Relaxed surfaces of ScIr2Mg2 (I4/mmm)

Miller indices refer to the conventional cell with roughly a = 3.2 Å, c = 16.5 Å. A slab's termination, or an adsorbate's site, needn't be the most stable one. Unless it was free, the lattice is the bulk crystal's, which may come from another functional.

A (001) slab (2 Ir, 2 Mg and 1 Sc atoms), relaxed in r2SCAN:
5
Lattice="3.193 0 0 0 3.193 0 0 0 21.0113" pbc="T T F"
Mg 0 0 7.469
Ir 1.596 1.596 8.888
Sc 0 0 10.506
Ir 1.596 1.596 12.124
Mg 0 0 13.542

A (001) slab with CO added as an adsorbate (1 C, 8 Ir, 8 Mg, 1 O and 4 Sc atoms), relaxed in r2SCAN with the first 12 atoms held:
22
Lattice="6.386 0 0 0 6.386 0 0 0 21.0113" pbc="T T F"
Mg 0 0 6.219
Mg 3.193 0 6.219
Mg 0 3.193 6.219
Mg 3.193 3.193 6.219
Ir 1.596 1.596 7.638
Ir 4.789 1.596 7.638
Ir 1.596 4.789 7.638
Ir 4.789 4.789 7.638
Sc 0 0 9.256
Sc 3.193 0 9.256
Sc 0 3.193 9.256
Sc 3.193 3.193 9.256
Ir 1.598 4.801 10.846
Ir 1.594 1.625 10.921
Ir 4.791 1.621 10.895
Ir 4.789 4.787 10.904
Mg 0.004 3.278 12.41
Mg 3.193 3.281 12.41
Mg 3.211 6.337 12.374
Mg 6.37 6.335 12.367
C 1.614 1.512 12.892
O 1.59 2.54 13.685

A (001) slab with CO added as an adsorbate (1 C, 8 Ir, 8 Mg, 1 O and 4 Sc atoms), relaxed in r2SCAN with the first 12 atoms held:
22
Lattice="6.386 0 0 0 6.386 0 0 0 21.0113" pbc="T T F"
Mg 0 0 6.219
Mg 3.193 0 6.219
Mg 0 3.193 6.219
Mg 3.193 3.193 6.219
Ir 1.596 1.596 7.638
Ir 4.789 1.596 7.638
Ir 1.596 4.789 7.638
Ir 4.789 4.789 7.638
Sc 0 0 9.256
Sc 3.193 0 9.256
Sc 0 3.193 9.256
Sc 3.193 3.193 9.256
Ir 4.788 4.789 10.811
Ir 4.788 1.596 10.864
Ir 1.595 4.789 10.864
Ir 1.592 1.596 11.225
Mg 3.3 3.301 12.338
Mg 6.273 3.304 12.34
Mg 3.3 6.278 12.338
Mg 6.273 6.275 12.34
C 1.584 1.596 13.084
O 1.565 1.596 14.279
